Relaxed structures from a DFT study of ZrCl4 adsorbed on hydroxylated bixbyite Y2O3(111), with 3.1 bridging OH per nm²

They can include metastable forms and reference structures, such as a clean host or a free molecule. Learned potentials proposed many of the starting structures, and made any amorphous part.

A slab (Cl4H12O78Y48Zr), relaxed in r2SCAN+rVV10 with the first 49 atoms held:
143
Lattice="14.9658 0 0 -7.4829 12.9608 0 0 0 32" pbc="T T F"
H -1.825 3.313 5.002
H 5.525 9.718 5.001
H -3.696 12.884 5
H 0.259 6.599 5.153
H -1.896 9.438 5.152
H 1.629 9.884 5.155
O -1.912 3.443 5.949
O 5.454 9.578 5.948
O -3.539 12.895 5.947
O 0.044 6.606 6.089
O -1.782 9.615 6.089
O 1.737 9.692 6.09
O 3.625 6.319 6.573
O -3.821 6.657 6.573
O 0.195 12.936 6.573
O 10.947 0.073 6.771
O 9.253 3.142 6.771
O 2.075 3.438 6.77
O 5.58 3.372 6.772
O 7.615 6.438 6.772
O 9.425 9.44 6.77
Y -1.958 5.545 7.085
Y 3.656 8.487 7.086
Y -1.699 11.879 7.085
Y 3.739 2.058 7.239
Y 7.326 2.067 7.162
Y 11.31 2.204 7.24
Y 9.509 5.306 7.162
Y 5.612 5.577 7.162
Y 7.397 8.688 7.24
Y 1.765 5.472 7.426
Y -0.001 8.637 7.362
Y -3.624 8.691 7.426
Y 1.857 11.748 7.427
Y 0.221 2.395 7.503
Y -5.519 11.567 7.505
Y 5.295 11.95 7.504
O 1.839 0.818 7.775
O 13.335 1.179 7.775
O 7.274 10.954 7.776
O 5.481 0.798 8.087
O 11.531 4.343 8.086
O -0.264 4.528 8.118
O 5.435 7.81 8.087
O 3.69 10.464 8.118
O -3.429 10.92 8.118
O -1.657 7.545 8.301
O 1.773 7.75 8.301
O -0.12 10.617 8.302
O 7.573 2.306 9.315
O 5.674 5.236 9.315
O 9.181 5.39 9.307
O 11.008 1.928 9.486
O 3.653 2.447 9.491
O 7.781 8.581 9.473
O -4.035 8.598 9.635
O 1.981 12.158 9.637
O 0.23 2.143 9.735
O 2.044 5.149 9.651
O -5.73 11.685 9.732
O 5.507 12.084 9.721
Y 2.096 0.959 10.094
Y 13.088 1.346 10.108
Y 7.251 10.665 10.111
Y 5.63 1.347 10.206
Y 10.982 4.179 10.198
Y 5.825 7.42 10.197
Y 0.004 4.322 10.338
Y 7.481 4.334 10.343
Y -3.738 10.761 10.299
Y 3.734 10.801 10.309
Y 9.119 1.209 10.5
Y 3.952 4.447 10.526
Y 1.859 7.312 10.537
Y 9.344 7.298 10.488
Y -2.1 7.657 10.542
Y 0.206 10.913 10.513
O -0.226 6.477 10.922
O 1.958 9.554 10.895
O -1.765 9.88 10.924
O 4.023 0 10.959
O 12.931 3.478 10.99
O 5.492 9.457 11
O 7.197 0.026 11.196
O 11.306 6.182 11.196
O 3.914 6.688 11.19
O 5.815 3.263 11.408
O 9.239 3.378 11.435
O 7.408 6.346 11.368
O 13.155 0.868 12.321
O 7.638 11.002 12.329
O 1.706 1.135 12.382
O -4.01 10.674 12.53
O 3.803 11.183 12.469
O 9.489 0.854 12.64
O 0.283 4.111 12.55
O 9.492 7.864 12.588
O 3.455 4.233 12.691
O 1.624 7.538 12.796
O -1.852 7.813 12.855
O 0.117 10.6 12.884
Y -4.003 12.85 13.083
Y -1.793 3.173 13.223
Y -0.169 6.237 13.2
Y 2.202 9.699 13.16
Y -2.006 9.942 13.179
Y 5.637 9.887 13.207
Y 14.945 0.029 13.305
Y 3.588 6.514 13.443
Y -3.742 6.57 13.431
Y 0.254 12.746 13.427
Y 5.425 3.573 13.529
Y 7.663 6.639 13.526
Y 11.356 0.142 13.566
Y 9.3 3.029 13.586
Y 9.171 9.759 13.598
Y 1.862 3.14 13.73
O -2.071 5.217 13.846
O 5.696 5.691 13.783
O 4.007 8.621 13.839
O 9.353 5.231 13.893
O 11.274 2.357 14.027
O -1.97 12.38 14.011
O 4.099 1.793 14.128
O 7.023 1.914 14.059
O 7.297 8.723 14.083
O -0.235 1.988 14.462
O 2.206 11.722 14.545
O 5.737 11.905 14.527
O -5.737 11.99 14.498
O 1.719 5.478 14.562
O -3.851 8.779 14.663
Zr 5.514 1.004 15.348
H 0.009 2.165 15.388
H -5.409 12.22 15.384
H 1.698 5.209 15.492
H 1.898 11.761 15.458
H 5.853 11.76 15.471
H -3.712 8.836 15.613
Cl 1.815 2.989 16.371
Cl 5.619 3.318 16.392
Cl 0.079 12.856 16.415
Cl -3.578 12.747 16.781

A slab (Cl4H12O78Y48Zr), relaxed in r2SCAN+rVV10 with the first 49 atoms held:
143
Lattice="14.9658 0 0 -7.4829 12.9608 0 0 0 32" pbc="T T F"
H -1.825 3.313 5.002
H 5.525 9.718 5.001
H -3.696 12.884 5
H 0.259 6.599 5.153
H -1.896 9.438 5.152
H 1.629 9.884 5.155
O -1.912 3.443 5.949
O 5.454 9.578 5.948
O -3.539 12.895 5.947
O 0.044 6.606 6.089
O -1.782 9.615 6.089
O 1.737 9.692 6.09
O 3.625 6.319 6.573
O -3.821 6.657 6.573
O 0.195 12.936 6.573
O 10.947 0.073 6.771
O 9.253 3.142 6.771
O 2.075 3.438 6.77
O 5.58 3.372 6.772
O 7.615 6.438 6.772
O 9.425 9.44 6.77
Y -1.958 5.545 7.085
Y 3.656 8.487 7.086
Y -1.699 11.879 7.085
Y 3.739 2.058 7.239
Y 7.326 2.067 7.162
Y 11.31 2.204 7.24
Y 9.509 5.306 7.162
Y 5.612 5.577 7.162
Y 7.397 8.688 7.24
Y 1.765 5.472 7.426
Y -0.001 8.637 7.362
Y -3.624 8.691 7.426
Y 1.857 11.748 7.427
Y 0.221 2.395 7.503
Y -5.519 11.567 7.505
Y 5.295 11.95 7.504
O 1.839 0.818 7.775
O 13.335 1.179 7.775
O 7.274 10.954 7.776
O 5.481 0.798 8.087
O 11.531 4.343 8.086
O -0.264 4.528 8.118
O 5.435 7.81 8.087
O 3.69 10.464 8.118
O -3.429 10.92 8.118
O -1.657 7.545 8.301
O 1.773 7.75 8.301
O -0.12 10.617 8.302
O 7.561 2.32 9.311
O 5.683 5.229 9.31
O 9.158 5.378 9.3
O 11.033 1.93 9.476
O 3.635 2.442 9.482
O 7.778 8.585 9.455
O -4.046 8.611 9.635
O 1.999 12.145 9.644
O 0.231 2.159 9.741
O 2.038 5.143 9.652
O -5.721 11.68 9.73
O 5.504 12.09 9.732
Y 2.106 0.936 10.095
Y 13.094 1.336 10.094
Y 7.261 10.67 10.091
Y 5.62 1.335 10.193
Y 10.98 4.189 10.186
Y 5.829 7.429 10.18
Y 0.015 4.339 10.332
Y -3.721 10.781 10.346
Y 3.727 10.795 10.335
Y 7.465 4.316 10.371
Y 9.32 7.294 10.441
Y 9.126 1.213 10.483
Y 3.962 4.436 10.514
Y 1.879 7.296 10.536
Y -2.129 7.698 10.517
Y 0.239 10.928 10.551
O -0.229 6.519 10.853
O 1.988 9.492 10.938
O -1.729 9.897 10.923
O 4.019 0.014 11.006
O 12.938 3.478 11.024
O 5.51 9.485 10.968
O 3.944 6.684 11.15
O 7.198 0.065 11.178
O 11.284 6.185 11.176
O 5.753 3.227 11.41
O 9.267 3.395 11.385
O 7.378 6.344 11.369
O 1.633 1.127 12.337
O 7.65 11.003 12.324
O 13.212 0.877 12.351
O 9.43 7.879 12.523
O 3.77 11.153 12.544
O 9.548 0.856 12.573
O 0.25 4.181 12.627
O -4.001 10.634 12.57
O 3.365 4.313 12.652
O -1.942 7.778 12.817
O 0.243 10.659 12.837
O 1.638 7.39 12.943
Y -0.279 6.338 13.112
Y -1.738 3.03 13.168
Y 2.205 9.64 13.223
Y 5.669 9.907 13.167
Y -1.88 10.008 13.218
Y -3.832 12.859 13.213
Y 7.494 12.932 13.301
Y 3.775 6.468 13.39
Y 11.074 6.674 13.384
Y 0.116 12.914 13.439
Y 1.95 2.966 13.537
Y 9.357 3.064 13.536
Y 7.617 6.603 13.527
Y 11.285 0.137 13.611
Y 5.457 3.311 13.57
O 4.123 8.552 13.63
Y 9.184 9.736 13.598
O -1.916 12.164 13.834
O 7.355 2.21 13.906
O -2.266 5.115 13.942
O 9.353 5.286 13.879
O 5.749 5.479 13.861
O 3.807 1.939 14.073
O 11.374 2.325 14.071
O 7.282 8.703 14.072
O -0.031 2.008 14.563
O 5.763 11.921 14.559
O -5.687 11.994 14.557
O 2 12.143 14.714
H -1.948 5.262 14.848
O -4.142 8.568 14.75
O -0.318 6.258 15.363
H -0.241 2.028 15.501
H 5.841 11.691 15.489
H -5.558 12.167 15.494
H -3.698 8.653 15.599
H 1.91 11.728 15.577
Cl 2.591 5.591 15.832
Cl -0.959 9.221 15.933
Cl 2.37 9.145 16.106
Zr 0.679 7.322 16.451
Cl 0.23 6.758 18.7

A slab (Cl4H12O78Y48Zr), relaxed in r2SCAN+rVV10 with the first 49 atoms held:
143
Lattice="14.9658 0 0 -7.4829 12.9608 0 0 0 32" pbc="T T F"
H -1.825 3.313 5.002
H 5.525 9.718 5.001
H -3.696 12.884 5
H 0.259 6.599 5.153
H -1.896 9.438 5.152
H 1.629 9.884 5.155
O -1.912 3.443 5.949
O 5.454 9.578 5.948
O -3.539 12.895 5.947
O 0.044 6.606 6.089
O -1.782 9.615 6.089
O 1.737 9.692 6.09
O 3.625 6.319 6.573
O -3.821 6.657 6.573
O 0.195 12.936 6.573
O 10.947 0.073 6.771
O 9.253 3.142 6.771
O 2.075 3.438 6.77
O 5.58 3.372 6.772
O 7.615 6.438 6.772
O 9.425 9.44 6.77
Y -1.958 5.545 7.085
Y 3.656 8.487 7.086
Y -1.699 11.879 7.085
Y 3.739 2.058 7.239
Y 7.326 2.067 7.162
Y 11.31 2.204 7.24
Y 9.509 5.306 7.162
Y 5.612 5.577 7.162
Y 7.397 8.688 7.24
Y 1.765 5.472 7.426
Y -0.001 8.637 7.362
Y -3.624 8.691 7.426
Y 1.857 11.748 7.427
Y 0.221 2.395 7.503
Y -5.519 11.567 7.505
Y 5.295 11.95 7.504
O 1.839 0.818 7.775
O 13.335 1.179 7.775
O 7.274 10.954 7.776
O 5.481 0.798 8.087
O 11.531 4.343 8.086
O -0.264 4.528 8.118
O 5.435 7.81 8.087
O 3.69 10.464 8.118
O -3.429 10.92 8.118
O -1.657 7.545 8.301
O 1.773 7.75 8.301
O -0.12 10.617 8.302
O 7.582 2.307 9.312
O 5.695 5.236 9.303
O 9.176 5.382 9.3
O 11.017 1.924 9.493
O 3.648 2.442 9.483
O 7.777 8.588 9.471
O 2.04 5.145 9.644
O -4.047 8.602 9.629
O 1.984 12.158 9.647
O 0.231 2.148 9.743
O -5.724 11.68 9.739
O 5.497 12.082 9.735
Y 2.095 0.951 10.087
Y 13.093 1.34 10.117
Y 7.249 10.67 10.115
Y 5.631 1.348 10.198
Y 10.981 4.175 10.195
Y 5.833 7.425 10.192
Y 0 4.344 10.346
Y 7.489 4.333 10.34
Y -3.715 10.748 10.321
Y 3.709 10.783 10.337
Y 9.119 1.211 10.505
Y 3.964 4.454 10.477
Y 1.863 7.304 10.535
Y 9.34 7.293 10.475
Y -2.118 7.648 10.519
Y 0.2 10.923 10.523
O -0.232 6.488 10.934
O 1.935 9.534 10.936
O -1.751 9.858 10.921
O 4.023 0.001 10.971
O 12.935 3.478 11.011
O 5.493 9.46 11.015
O 7.196 0.068 11.199
O 11.274 6.164 11.173
O 3.94 6.683 11.161
O 5.815 3.262 11.391
O 9.245 3.382 11.443
O 7.411 6.343 11.362
O 7.642 11.023 12.338
O 13.182 0.883 12.362
O 1.695 1.137 12.387
O 3.768 11.175 12.504
O 0.303 4.128 12.568
O 3.455 4.239 12.621
O 9.477 7.865 12.572
O -3.958 10.661 12.574
O 9.48 0.882 12.663
O 1.681 7.43 12.764
O -1.942 7.768 12.757
O 0.112 10.695 12.797
Y -3.985 12.832 13.088
Y -1.763 3.19 13.22
Y -0.212 6.351 13.248
Y -1.923 9.852 13.245
Y 5.601 9.885 13.213
Y 14.957 0.01 13.319
Y 2.094 9.634 13.251
Y 3.614 6.506 13.414
Y -3.76 6.56 13.415
Y 0.235 12.771 13.429
Y 5.419 3.584 13.497
Y 7.665 6.65 13.516
Y 11.334 0.131 13.577
Y 9.329 3.044 13.592
Y 1.9 3.138 13.617
Y 9.189 9.746 13.602
O 5.709 5.686 13.762
O 3.985 8.612 13.847
O -2.071 5.215 13.852
O 9.341 5.231 13.9
O 11.308 2.363 14.046
O 4.03 1.839 14.133
O 6.979 1.965 14.104
O 7.29 8.734 14.077
O -1.983 12.44 14.081
O -5.725 11.983 14.512
O -0.05 2.058 14.572
O 2.146 11.76 14.572
O 5.739 11.932 14.557
O 1.895 5.236 14.683
O -3.889 8.699 14.666
Cl -0.057 8.599 15.118
Zr 5.499 1.06 15.364
H -5.375 12.205 15.392
H -0.227 2.049 15.517
H 5.834 11.72 15.491
H 1.841 11.754 15.488
H 1.805 5.431 15.621
H -3.658 8.72 15.6
Cl 5.399 3.419 16.382
Cl 7.508 0.028 16.504
Cl 3.74 0.03 16.824
